Relaxed structures from a DFT study of an adlayer of atomic F on Ir(111)

They can include metastable forms and reference structures, such as a clean host or a free molecule. Learned potentials proposed many of the starting structures, and made any amorphous part.

A slab (F6Ir96), relaxed in rev-vdW-DF2 with the first 64 atoms held:
102
Lattice="10.9144 0 0 -5.4572 9.4522 0 0 0 27.5" pbc="T T F"
Ir 1.364 0.788 6
Ir 4.093 0.788 6
Ir 6.822 0.788 6
Ir 9.55 0.788 6
Ir 0 3.151 6
Ir 2.729 3.151 6
Ir 5.457 3.151 6
Ir 8.186 3.151 6
Ir -1.364 5.514 6
Ir 1.364 5.514 6
Ir 4.093 5.514 6
Ir 6.822 5.514 6
Ir -2.729 7.877 6
Ir 0 7.877 6
Ir 2.729 7.877 6
Ir 5.457 7.877 6
Ir 0 0 8.228
Ir 2.729 0 8.228
Ir 5.457 0 8.228
Ir 8.186 0 8.228
Ir -1.364 2.363 8.228
Ir 1.364 2.363 8.228
Ir 4.093 2.363 8.228
Ir 6.822 2.363 8.228
Ir -2.729 4.726 8.228
Ir 0 4.726 8.228
Ir 2.729 4.726 8.228
Ir 5.457 4.726 8.228
Ir -4.093 7.089 8.228
Ir -1.364 7.089 8.228
Ir 1.364 7.089 8.228
Ir 4.093 7.089 8.228
Ir 0 1.575 10.456
Ir 2.729 1.575 10.456
Ir 5.457 1.575 10.456
Ir 8.186 1.575 10.456
Ir -1.364 3.938 10.456
Ir 1.364 3.938 10.456
Ir 4.093 3.938 10.456
Ir 6.822 3.938 10.456
Ir -2.729 6.301 10.456
Ir 0 6.301 10.456
Ir 2.729 6.301 10.456
Ir 5.457 6.301 10.456
Ir -4.093 8.665 10.456
Ir -1.364 8.665 10.456
Ir 1.364 8.665 10.456
Ir 4.093 8.665 10.456
Ir 1.364 0.788 12.684
Ir 4.093 0.788 12.684
Ir 6.822 0.788 12.684
Ir 9.55 0.788 12.684
Ir 0 3.151 12.684
Ir 2.729 3.151 12.684
Ir 5.457 3.151 12.684
Ir 8.186 3.151 12.684
Ir -1.364 5.514 12.684
Ir 1.364 5.514 12.684
Ir 4.093 5.514 12.684
Ir 6.822 5.514 12.684
Ir -2.729 7.877 12.684
Ir 0 7.877 12.684
Ir 2.729 7.877 12.684
Ir 5.457 7.877 12.684
Ir 0.013 0.002 14.874
Ir 2.749 0.015 14.946
Ir 5.449 0.013 14.946
Ir 8.184 0.001 14.876
Ir -1.36 2.36 14.874
Ir 1.392 2.365 14.949
Ir 6.806 2.364 14.946
Ir 0.022 4.714 14.904
Ir 2.741 4.702 14.949
Ir 5.454 4.701 14.946
Ir 8.172 4.713 14.9
Ir -4.088 7.086 14.869
Ir -1.36 7.108 14.9
Ir 1.369 7.087 14.874
Ir 4.098 7.077 14.874
Ir 4.099 2.36 14.994
Ir -1.357 3.932 17.047
Ir -2.734 6.304 17.044
Ir 0.01 6.298 17.047
Ir -0.035 1.546 17.061
Ir 2.699 1.548 17.132
Ir 5.509 1.546 17.128
Ir 8.24 1.54 17.06
Ir 1.335 3.955 17.125
Ir 4.102 3.978 17.132
Ir 6.87 3.953 17.124
Ir 2.736 6.346 17.061
Ir 5.464 6.346 17.06
Ir -4.128 8.637 17.06
Ir -1.353 8.615 17.124
Ir 1.422 8.635 17.06
Ir 4.109 8.655 17.075
F 2.661 1.518 19.041
F 5.557 1.518 19.037
F 4.109 4.026 19.041
F 1.268 3.994 19.053
F 6.947 3.991 19.052
F -1.347 8.53 19.052

A slab (F6Ir96), relaxed in rev-vdW-DF2 with the first 64 atoms held:
102
Lattice="10.9144 0 0 -5.4572 9.4522 0 0 0 27.5" pbc="T T F"
Ir 1.364 0.788 6
Ir 4.093 0.788 6
Ir 6.822 0.788 6
Ir 9.55 0.788 6
Ir 0 3.151 6
Ir 2.729 3.151 6
Ir 5.457 3.151 6
Ir 8.186 3.151 6
Ir -1.364 5.514 6
Ir 1.364 5.514 6
Ir 4.093 5.514 6
Ir 6.822 5.514 6
Ir -2.729 7.877 6
Ir 0 7.877 6
Ir 2.729 7.877 6
Ir 5.457 7.877 6
Ir 0 0 8.228
Ir 2.729 0 8.228
Ir 5.457 0 8.228
Ir 8.186 0 8.228
Ir -1.364 2.363 8.228
Ir 1.364 2.363 8.228
Ir 4.093 2.363 8.228
Ir 6.822 2.363 8.228
Ir -2.729 4.726 8.228
Ir 0 4.726 8.228
Ir 2.729 4.726 8.228
Ir 5.457 4.726 8.228
Ir -4.093 7.089 8.228
Ir -1.364 7.089 8.228
Ir 1.364 7.089 8.228
Ir 4.093 7.089 8.228
Ir 0 1.575 10.456
Ir 2.729 1.575 10.456
Ir 5.457 1.575 10.456
Ir 8.186 1.575 10.456
Ir -1.364 3.938 10.456
Ir 1.364 3.938 10.456
Ir 4.093 3.938 10.456
Ir 6.822 3.938 10.456
Ir -2.729 6.301 10.456
Ir 0 6.301 10.456
Ir 2.729 6.301 10.456
Ir 5.457 6.301 10.456
Ir -4.093 8.665 10.456
Ir -1.364 8.665 10.456
Ir 1.364 8.665 10.456
Ir 4.093 8.665 10.456
Ir 1.364 0.788 12.684
Ir 4.093 0.788 12.684
Ir 6.822 0.788 12.684
Ir 9.55 0.788 12.684
Ir 0 3.151 12.684
Ir 2.729 3.151 12.684
Ir 5.457 3.151 12.684
Ir 8.186 3.151 12.684
Ir -1.364 5.514 12.684
Ir 1.364 5.514 12.684
Ir 4.093 5.514 12.684
Ir 6.822 5.514 12.684
Ir -2.729 7.877 12.684
Ir 0 7.877 12.684
Ir 2.729 7.877 12.684
Ir 5.457 7.877 12.684
Ir 8.17 0.007 14.937
Ir 1.361 2.364 14.872
Ir 4.104 2.355 14.88
Ir 6.841 2.352 14.908
Ir 9.536 2.373 14.937
Ir -2.705 4.735 14.95
Ir -0.011 4.736 14.944
Ir 2.724 4.729 14.872
Ir 5.47 4.721 14.88
Ir -4.065 7.074 14.915
Ir 1.35 7.094 14.944
Ir 4.09 7.091 14.872
Ir -2.702 9.436 14.915
Ir 0.004 9.428 14.95
Ir -5.454 9.45 14.875
Ir -1.36 7.087 14.988
Ir 0.045 1.547 17.054
Ir 2.724 1.601 17.064
Ir 5.425 1.622 17.061
Ir 8.186 1.575 17.113
Ir -1.343 3.913 17.117
Ir 1.419 3.907 17.056
Ir 4.097 3.936 17.072
Ir 6.765 3.943 17.061
Ir -2.773 6.301 17.13
Ir 0.046 6.275 17.123
Ir 2.783 6.27 17.056
Ir 5.432 6.293 17.064
Ir 4.14 8.639 17.054
Ir -4.127 8.684 17.061
Ir -1.386 8.704 17.13
Ir 1.397 8.659 17.117
F 8.164 1.588 19.038
F -1.309 3.89 19.032
F 0.089 6.25 19.032
F -2.837 6.292 19.049
F 1.434 8.641 19.032
F -1.411 8.763 19.049

A slab (F8Ir96), relaxed in rev-vdW-DF2 with the first 64 atoms held:
104
Lattice="10.9144 0 0 -5.4572 9.4522 0 0 0 27.5" pbc="T T F"
Ir 1.364 0.788 6
Ir 4.093 0.788 6
Ir 6.822 0.788 6
Ir 9.55 0.788 6
Ir 0 3.151 6
Ir 2.729 3.151 6
Ir 5.457 3.151 6
Ir 8.186 3.151 6
Ir -1.364 5.514 6
Ir 1.364 5.514 6
Ir 4.093 5.514 6
Ir 6.822 5.514 6
Ir -2.729 7.877 6
Ir 0 7.877 6
Ir 2.729 7.877 6
Ir 5.457 7.877 6
Ir 0 0 8.228
Ir 2.729 0 8.228
Ir 5.457 0 8.228
Ir 8.186 0 8.228
Ir -1.364 2.363 8.228
Ir 1.364 2.363 8.228
Ir 4.093 2.363 8.228
Ir 6.822 2.363 8.228
Ir -2.729 4.726 8.228
Ir 0 4.726 8.228
Ir 2.729 4.726 8.228
Ir 5.457 4.726 8.228
Ir -4.093 7.089 8.228
Ir -1.364 7.089 8.228
Ir 1.364 7.089 8.228
Ir 4.093 7.089 8.228
Ir 0 1.575 10.456
Ir 2.729 1.575 10.456
Ir 5.457 1.575 10.456
Ir 8.186 1.575 10.456
Ir -1.364 3.938 10.456
Ir 1.364 3.938 10.456
Ir 4.093 3.938 10.456
Ir 6.822 3.938 10.456
Ir -2.729 6.301 10.456
Ir 0 6.301 10.456
Ir 2.729 6.301 10.456
Ir 5.457 6.301 10.456
Ir -4.093 8.665 10.456
Ir -1.364 8.665 10.456
Ir 1.364 8.665 10.456
Ir 4.093 8.665 10.456
Ir 1.364 0.788 12.684
Ir 4.093 0.788 12.684
Ir 6.822 0.788 12.684
Ir 9.55 0.788 12.684
Ir 0 3.151 12.684
Ir 2.729 3.151 12.684
Ir 5.457 3.151 12.684
Ir 8.186 3.151 12.684
Ir -1.364 5.514 12.684
Ir 1.364 5.514 12.684
Ir 4.093 5.514 12.684
Ir 6.822 5.514 12.684
Ir -2.729 7.877 12.684
Ir 0 7.877 12.684
Ir 2.729 7.877 12.684
Ir 5.457 7.877 12.684
Ir 8.166 0.012 14.931
Ir 4.121 2.347 14.908
Ir 1.367 2.362 14.867
Ir 9.53 2.375 14.931
Ir -0.02 4.738 14.931
Ir 2.731 4.725 14.867
Ir 5.485 4.71 14.908
Ir -4.065 7.073 14.908
Ir 1.344 7.101 14.931
Ir 4.095 7.088 14.867
Ir -2.701 9.436 14.908
Ir -5.455 9.451 14.867
Ir 6.826 2.361 14.975
Ir -2.724 4.724 14.975
Ir -1.36 7.087 14.975
Ir 0.004 9.45 14.974
Ir 0.047 1.549 17.05
Ir 2.69 1.598 17.056
Ir 5.42 1.597 17.119
Ir 8.228 1.551 17.109
Ir -1.322 3.914 17.109
Ir 1.411 3.911 17.05
Ir 4.054 3.961 17.056
Ir 6.784 3.96 17.119
Ir -2.766 6.323 17.119
Ir 0.043 6.277 17.109
Ir 2.775 6.275 17.05
Ir 5.419 6.324 17.056
Ir 1.407 8.64 17.109
Ir 4.139 8.638 17.05
Ir -4.131 8.687 17.056
Ir -1.402 8.686 17.119
F 8.272 1.526 19.017
F 5.372 1.625 19.027
F -1.278 3.888 19.017
F 6.736 3.988 19.027
F 0.087 6.251 19.017
F -2.814 6.351 19.027
F 1.452 8.614 19.017
F -1.45 8.714 19.027

A slab (F8Ir96), relaxed in rev-vdW-DF2 with the first 64 atoms held:
104
Lattice="10.9144 0 0 -5.4572 9.4522 0 0 0 27.5" pbc="T T F"
Ir 1.364 0.788 6
Ir 4.093 0.788 6
Ir 6.822 0.788 6
Ir 9.55 0.788 6
Ir 0 3.151 6
Ir 2.729 3.151 6
Ir 5.457 3.151 6
Ir 8.186 3.151 6
Ir -1.364 5.514 6
Ir 1.364 5.514 6
Ir 4.093 5.514 6
Ir 6.822 5.514 6
Ir -2.729 7.877 6
Ir 0 7.877 6
Ir 2.729 7.877 6
Ir 5.457 7.877 6
Ir 0 0 8.228
Ir 2.729 0 8.228
Ir 5.457 0 8.228
Ir 8.186 0 8.228
Ir -1.364 2.363 8.228
Ir 1.364 2.363 8.228
Ir 4.093 2.363 8.228
Ir 6.822 2.363 8.228
Ir -2.729 4.726 8.228
Ir 0 4.726 8.228
Ir 2.729 4.726 8.228
Ir 5.457 4.726 8.228
Ir -4.093 7.089 8.228
Ir -1.364 7.089 8.228
Ir 1.364 7.089 8.228
Ir 4.093 7.089 8.228
Ir 0 1.575 10.456
Ir 2.729 1.575 10.456
Ir 5.457 1.575 10.456
Ir 8.186 1.575 10.456
Ir -1.364 3.938 10.456
Ir 1.364 3.938 10.456
Ir 4.093 3.938 10.456
Ir 6.822 3.938 10.456
Ir -2.729 6.301 10.456
Ir 0 6.301 10.456
Ir 2.729 6.301 10.456
Ir 5.457 6.301 10.456
Ir -4.093 8.665 10.456
Ir -1.364 8.665 10.456
Ir 1.364 8.665 10.456
Ir 4.093 8.665 10.456
Ir 1.364 0.788 12.684
Ir 4.093 0.788 12.684
Ir 6.822 0.788 12.684
Ir 9.55 0.788 12.684
Ir 0 3.151 12.684
Ir 2.729 3.151 12.684
Ir 5.457 3.151 12.684
Ir 8.186 3.151 12.684
Ir -1.364 5.514 12.684
Ir 1.364 5.514 12.684
Ir 4.093 5.514 12.684
Ir 6.822 5.514 12.684
Ir -2.729 7.877 12.684
Ir 0 7.877 12.684
Ir 2.729 7.877 12.684
Ir 5.457 7.877 12.684
Ir 0.001 -0.001 14.868
Ir 8.168 0.005 14.932
Ir 1.365 2.389 14.895
Ir 4.1 2.358 14.872
Ir 6.843 2.351 14.899
Ir 9.537 2.376 14.932
Ir -2.702 4.736 14.939
Ir 2.709 4.737 14.93
Ir 5.465 4.722 14.872
Ir -4.067 7.075 14.899
Ir 4.071 7.076 14.895
Ir -2.704 9.437 14.899
Ir 0.005 9.424 14.939
Ir 0.003 4.729 14.975
Ir -1.354 7.083 14.977
Ir 1.364 7.086 14.975
Ir 0.032 1.525 17.048
Ir 2.738 1.575 17.047
Ir 5.463 6.294 17.047
Ir 4.153 8.662 17.048
Ir 5.431 1.618 17.057
Ir 8.191 1.573 17.109
Ir -1.374 3.913 17.114
Ir 1.401 3.893 17.111
Ir 4.136 3.914 17.055
Ir 6.772 3.94 17.057
Ir -2.774 6.304 17.119
Ir 0.007 6.298 17.125
Ir 2.786 6.292 17.111
Ir -4.123 8.682 17.05
Ir -1.389 8.703 17.119
Ir 1.381 8.686 17.114
F 8.164 1.588 19.032
F 1.437 3.816 19.03
F -1.381 3.9 19.018
F -2.853 6.303 19.037
F 0.011 6.295 19.016
F 2.871 6.3 19.03
F 1.389 8.698 19.018
F -1.428 8.771 19.037

A slab (F8Ir96), relaxed in rev-vdW-DF2 with the first 64 atoms held:
104
Lattice="10.9144 0 0 -5.4572 9.4522 0 0 0 27.5" pbc="T T F"
Ir 1.364 0.788 6
Ir 4.093 0.788 6
Ir 6.822 0.788 6
Ir 9.55 0.788 6
Ir 0 3.151 6
Ir 2.729 3.151 6
Ir 5.457 3.151 6
Ir 8.186 3.151 6
Ir -1.364 5.514 6
Ir 1.364 5.514 6
Ir 4.093 5.514 6
Ir 6.822 5.514 6
Ir -2.729 7.877 6
Ir 0 7.877 6
Ir 2.729 7.877 6
Ir 5.457 7.877 6
Ir 0 0 8.228
Ir 2.729 0 8.228
Ir 5.457 0 8.228
Ir 8.186 0 8.228
Ir -1.364 2.363 8.228
Ir 1.364 2.363 8.228
Ir 4.093 2.363 8.228
Ir 6.822 2.363 8.228
Ir -2.729 4.726 8.228
Ir 0 4.726 8.228
Ir 2.729 4.726 8.228
Ir 5.457 4.726 8.228
Ir -4.093 7.089 8.228
Ir -1.364 7.089 8.228
Ir 1.364 7.089 8.228
Ir 4.093 7.089 8.228
Ir 0 1.575 10.456
Ir 2.729 1.575 10.456
Ir 5.457 1.575 10.456
Ir 8.186 1.575 10.456
Ir -1.364 3.938 10.456
Ir 1.364 3.938 10.456
Ir 4.093 3.938 10.456
Ir 6.822 3.938 10.456
Ir -2.729 6.301 10.456
Ir 0 6.301 10.456
Ir 2.729 6.301 10.456
Ir 5.457 6.301 10.456
Ir -4.093 8.665 10.456
Ir -1.364 8.665 10.456
Ir 1.364 8.665 10.456
Ir 4.093 8.665 10.456
Ir 1.364 0.788 12.684
Ir 4.093 0.788 12.684
Ir 6.822 0.788 12.684
Ir 9.55 0.788 12.684
Ir 0 3.151 12.684
Ir 2.729 3.151 12.684
Ir 5.457 3.151 12.684
Ir 8.186 3.151 12.684
Ir -1.364 5.514 12.684
Ir 1.364 5.514 12.684
Ir 4.093 5.514 12.684
Ir 6.822 5.514 12.684
Ir -2.729 7.877 12.684
Ir 0 7.877 12.684
Ir 2.729 7.877 12.684
Ir 5.457 7.877 12.684
Ir 0.028 0.011 14.936
Ir 5.443 0.014 14.935
Ir 8.188 0.002 14.867
Ir -1.342 2.347 14.903
Ir 6.805 2.365 14.931
Ir 0.023 4.712 14.898
Ir 2.738 4.696 14.937
Ir 5.453 4.703 14.93
Ir 8.173 4.713 14.894
Ir -4.09 7.109 14.897
Ir -1.36 7.111 14.895
Ir 1.369 7.085 14.866
Ir 4.101 7.081 14.863
Ir 2.733 0.006 14.977
Ir 1.375 2.355 14.978
Ir 4.092 2.357 14.983
Ir 8.204 1.539 17.048
Ir -1.371 3.96 17.041
Ir -2.712 6.277 17.038
Ir 0.013 6.301 17.043
Ir 5.44 6.325 17.042
Ir 5.507 1.548 17.118
Ir -0.041 1.571 17.121
Ir 2.732 1.567 17.13
Ir 1.345 3.977 17.117
Ir 4.102 3.979 17.123
Ir 6.861 3.953 17.11
Ir 2.732 6.343 17.056
Ir -4.109 8.617 17.121
Ir -1.326 8.616 17.118
Ir 1.416 8.632 17.053
Ir 4.066 8.636 17.056
F 5.558 1.527 19.027
F -0.121 1.575 19.039
F 2.731 1.564 19.021
F 1.294 4.048 19.036
F 4.113 4.031 19.032
F 6.936 3.997 19.038
F -4.141 8.54 19.04
F -1.29 8.531 19.036

A slab (F8Ir96), relaxed in rev-vdW-DF2 with the first 64 atoms held:
104
Lattice="10.9144 0 0 -5.4572 9.4522 0 0 0 27.5" pbc="T T F"
Ir 1.364 0.788 6
Ir 4.093 0.788 6
Ir 6.822 0.788 6
Ir 9.55 0.788 6
Ir 0 3.151 6
Ir 2.729 3.151 6
Ir 5.457 3.151 6
Ir 8.186 3.151 6
Ir -1.364 5.514 6
Ir 1.364 5.514 6
Ir 4.093 5.514 6
Ir 6.822 5.514 6
Ir -2.729 7.877 6
Ir 0 7.877 6
Ir 2.729 7.877 6
Ir 5.457 7.877 6
Ir 0 0 8.228
Ir 2.729 0 8.228
Ir 5.457 0 8.228
Ir 8.186 0 8.228
Ir -1.364 2.363 8.228
Ir 1.364 2.363 8.228
Ir 4.093 2.363 8.228
Ir 6.822 2.363 8.228
Ir -2.729 4.726 8.228
Ir 0 4.726 8.228
Ir 2.729 4.726 8.228
Ir 5.457 4.726 8.228
Ir -4.093 7.089 8.228
Ir -1.364 7.089 8.228
Ir 1.364 7.089 8.228
Ir 4.093 7.089 8.228
Ir 0 1.575 10.456
Ir 2.729 1.575 10.456
Ir 5.457 1.575 10.456
Ir 8.186 1.575 10.456
Ir -1.364 3.938 10.456
Ir 1.364 3.938 10.456
Ir 4.093 3.938 10.456
Ir 6.822 3.938 10.456
Ir -2.729 6.301 10.456
Ir 0 6.301 10.456
Ir 2.729 6.301 10.456
Ir 5.457 6.301 10.456
Ir -4.093 8.665 10.456
Ir -1.364 8.665 10.456
Ir 1.364 8.665 10.456
Ir 4.093 8.665 10.456
Ir 1.364 0.788 12.684
Ir 4.093 0.788 12.684
Ir 6.822 0.788 12.684
Ir 9.55 0.788 12.684
Ir 0 3.151 12.684
Ir 2.729 3.151 12.684
Ir 5.457 3.151 12.684
Ir 8.186 3.151 12.684
Ir -1.364 5.514 12.684
Ir 1.364 5.514 12.684
Ir 4.093 5.514 12.684
Ir 6.822 5.514 12.684
Ir -2.729 7.877 12.684
Ir 0 7.877 12.684
Ir 2.729 7.877 12.684
Ir 5.457 7.877 12.684
Ir 8.164 0.007 14.931
Ir 1.372 2.361 14.864
Ir 4.12 2.366 14.943
Ir 9.528 2.355 14.897
Ir -0.001 4.749 14.895
Ir 2.749 4.716 14.902
Ir 5.464 4.701 14.941
Ir 8.171 4.732 14.939
Ir -4.068 7.075 14.903
Ir 1.349 7.102 14.929
Ir 4.097 7.085 14.87
Ir -5.452 9.447 14.869
Ir -2.699 9.438 14.905
Ir 5.459 0 14.974
Ir 6.825 2.359 14.975
Ir -1.36 7.088 14.967
Ir -1.314 3.91 17.044
Ir 1.358 3.902 17.046
Ir 2.768 6.302 17.047
Ir 0.031 1.568 17.052
Ir 2.674 1.581 17.052
Ir 5.439 1.578 17.122
Ir 8.247 1.564 17.113
Ir 4.059 3.958 17.125
Ir 6.838 3.953 17.117
Ir -2.748 6.304 17.113
Ir 0.032 6.257 17.109
Ir 5.434 6.341 17.055
Ir 1.405 8.64 17.111
Ir 4.14 8.643 17.053
Ir -4.134 8.689 17.059
Ir -1.404 8.681 17.116
F 5.429 1.58 19.019
F 8.334 1.571 19.03
F 6.844 3.964 19.022
F 0.065 6.174 19.028
F -2.795 6.328 19.027
F 1.443 8.612 19.021
F -1.457 8.709 19.024
F 3.999 3.991 19.051

A slab (F10Ir96), relaxed in rev-vdW-DF2 with the first 64 atoms held:
106
Lattice="10.9144 0 0 -5.4572 9.4522 0 0 0 27.5" pbc="T T F"
Ir 1.364 0.788 6
Ir 4.093 0.788 6
Ir 6.822 0.788 6
Ir 9.55 0.788 6
Ir 0 3.151 6
Ir 2.729 3.151 6
Ir 5.457 3.151 6
Ir 8.186 3.151 6
Ir -1.364 5.514 6
Ir 1.364 5.514 6
Ir 4.093 5.514 6
Ir 6.822 5.514 6
Ir -2.729 7.877 6
Ir 0 7.877 6
Ir 2.729 7.877 6
Ir 5.457 7.877 6
Ir 0 0 8.228
Ir 2.729 0 8.228
Ir 5.457 0 8.228
Ir 8.186 0 8.228
Ir -1.364 2.363 8.228
Ir 1.364 2.363 8.228
Ir 4.093 2.363 8.228
Ir 6.822 2.363 8.228
Ir -2.729 4.726 8.228
Ir 0 4.726 8.228
Ir 2.729 4.726 8.228
Ir 5.457 4.726 8.228
Ir -4.093 7.089 8.228
Ir -1.364 7.089 8.228
Ir 1.364 7.089 8.228
Ir 4.093 7.089 8.228
Ir 0 1.575 10.456
Ir 2.729 1.575 10.456
Ir 5.457 1.575 10.456
Ir 8.186 1.575 10.456
Ir -1.364 3.938 10.456
Ir 1.364 3.938 10.456
Ir 4.093 3.938 10.456
Ir 6.822 3.938 10.456
Ir -2.729 6.301 10.456
Ir 0 6.301 10.456
Ir 2.729 6.301 10.456
Ir 5.457 6.301 10.456
Ir -4.093 8.665 10.456
Ir -1.364 8.665 10.456
Ir 1.364 8.665 10.456
Ir 4.093 8.665 10.456
Ir 1.364 0.788 12.684
Ir 4.093 0.788 12.684
Ir 6.822 0.788 12.684
Ir 9.55 0.788 12.684
Ir 0 3.151 12.684
Ir 2.729 3.151 12.684
Ir 5.457 3.151 12.684
Ir 8.186 3.151 12.684
Ir -1.364 5.514 12.684
Ir 1.364 5.514 12.684
Ir 4.093 5.514 12.684
Ir 6.822 5.514 12.684
Ir -2.729 7.877 12.684
Ir 0 7.877 12.684
Ir 2.729 7.877 12.684
Ir 5.457 7.877 12.684
Ir 1.358 2.383 14.89
Ir 4.093 2.354 14.875
Ir 6.855 2.351 14.89
Ir -2.697 4.736 14.935
Ir 2.713 4.744 14.924
Ir 5.471 4.732 14.858
Ir -4.066 7.104 14.935
Ir 4.071 7.094 14.923
Ir -2.709 9.438 14.888
Ir 0.014 9.425 14.934
Ir 5.441 9.439 14.886
Ir -1.355 2.363 14.965
Ir 0.006 4.732 14.97
Ir -1.35 7.084 14.971
Ir 1.365 7.086 14.975
Ir 2.724 9.45 14.958
Ir 0.024 1.551 17.048
Ir 2.793 1.607 17.025
Ir 4.149 3.922 17.048
Ir 5.474 6.26 17.045
Ir 5.445 1.625 17.051
Ir 8.164 1.599 17.108
Ir -1.369 3.924 17.116
Ir 1.409 3.901 17.104
Ir 6.778 3.944 17.053
Ir -2.763 6.296 17.122
Ir 0.004 6.297 17.126
Ir 2.774 6.27 17.108
Ir 4.118 8.647 17.095
Ir -4.105 8.662 17.054
Ir -1.378 8.702 17.107
Ir 1.356 8.688 17.116
F 1.095 0.614 18.718
F 8.132 1.622 19.022
F 1.445 3.786 19.018
F -1.37 3.907 19.02
F 2.821 6.242 19.016
F -2.836 6.3 19.037
F 0.009 6.296 19.017
F 1.347 8.7 19.014
F 4.183 8.653 19.006
F -1.454 8.797 19.02

A slab (F10Ir96), relaxed in rev-vdW-DF2 with the first 64 atoms held:
106
Lattice="10.9144 0 0 -5.4572 9.4522 0 0 0 27.5" pbc="T T F"
Ir 1.364 0.788 6
Ir 4.093 0.788 6
Ir 6.822 0.788 6
Ir 9.55 0.788 6
Ir 0 3.151 6
Ir 2.729 3.151 6
Ir 5.457 3.151 6
Ir 8.186 3.151 6
Ir -1.364 5.514 6
Ir 1.364 5.514 6
Ir 4.093 5.514 6
Ir 6.822 5.514 6
Ir -2.729 7.877 6
Ir 0 7.877 6
Ir 2.729 7.877 6
Ir 5.457 7.877 6
Ir 0 0 8.228
Ir 2.729 0 8.228
Ir 5.457 0 8.228
Ir 8.186 0 8.228
Ir -1.364 2.363 8.228
Ir 1.364 2.363 8.228
Ir 4.093 2.363 8.228
Ir 6.822 2.363 8.228
Ir -2.729 4.726 8.228
Ir 0 4.726 8.228
Ir 2.729 4.726 8.228
Ir 5.457 4.726 8.228
Ir -4.093 7.089 8.228
Ir -1.364 7.089 8.228
Ir 1.364 7.089 8.228
Ir 4.093 7.089 8.228
Ir 0 1.575 10.456
Ir 2.729 1.575 10.456
Ir 5.457 1.575 10.456
Ir 8.186 1.575 10.456
Ir -1.364 3.938 10.456
Ir 1.364 3.938 10.456
Ir 4.093 3.938 10.456
Ir 6.822 3.938 10.456
Ir -2.729 6.301 10.456
Ir 0 6.301 10.456
Ir 2.729 6.301 10.456
Ir 5.457 6.301 10.456
Ir -4.093 8.665 10.456
Ir -1.364 8.665 10.456
Ir 1.364 8.665 10.456
Ir 4.093 8.665 10.456
Ir 1.364 0.788 12.684
Ir 4.093 0.788 12.684
Ir 6.822 0.788 12.684
Ir 9.55 0.788 12.684
Ir 0 3.151 12.684
Ir 2.729 3.151 12.684
Ir 5.457 3.151 12.684
Ir 8.186 3.151 12.684
Ir -1.364 5.514 12.684
Ir 1.364 5.514 12.684
Ir 4.093 5.514 12.684
Ir 6.822 5.514 12.684
Ir -2.729 7.877 12.684
Ir 0 7.877 12.684
Ir 2.729 7.877 12.684
Ir 5.457 7.877 12.684
Ir 10.902 0.007 14.923
Ir 6.85 2.346 14.892
Ir 1.345 2.373 14.921
Ir 4.097 2.358 14.859
Ir -2.699 4.73 14.932
Ir 2.708 4.738 14.921
Ir 5.463 4.725 14.859
Ir -4.073 7.079 14.893
Ir 4.075 7.1 14.921
Ir -2.71 9.44 14.893
Ir 0.011 9.424 14.932
Ir -1.364 2.365 14.962
Ir 0.001 4.728 14.971
Ir -1.354 7.083 14.967
Ir 1.363 7.087 14.971
Ir 2.727 9.451 14.962
Ir 2.767 1.579 17.039
Ir 5.426 1.619 17.049
Ir 4.137 3.913 17.045
Ir 6.768 3.944 17.049
Ir 5.473 6.266 17.039
Ir -4.084 8.659 17.038
Ir 0.038 1.553 17.1
Ir 8.147 1.598 17.106
Ir -1.386 3.937 17.113
Ir 1.412 3.912 17.104
Ir -2.771 6.302 17.113
Ir 0.001 6.301 17.121
Ir 2.775 6.274 17.104
Ir 4.131 8.642 17.1
Ir -1.386 8.701 17.113
Ir 1.355 8.684 17.113
F 0.091 1.519 19.008
F 8.092 1.629 19.013
F -1.4 3.936 19.01
F 1.463 3.877 19.011
F 2.831 6.246 19.011
F -2.862 6.311 19.031
F 0.002 6.3 19.011
F 4.187 8.614 19.008
F 1.349 8.696 19.01
F -1.439 8.775 19.031
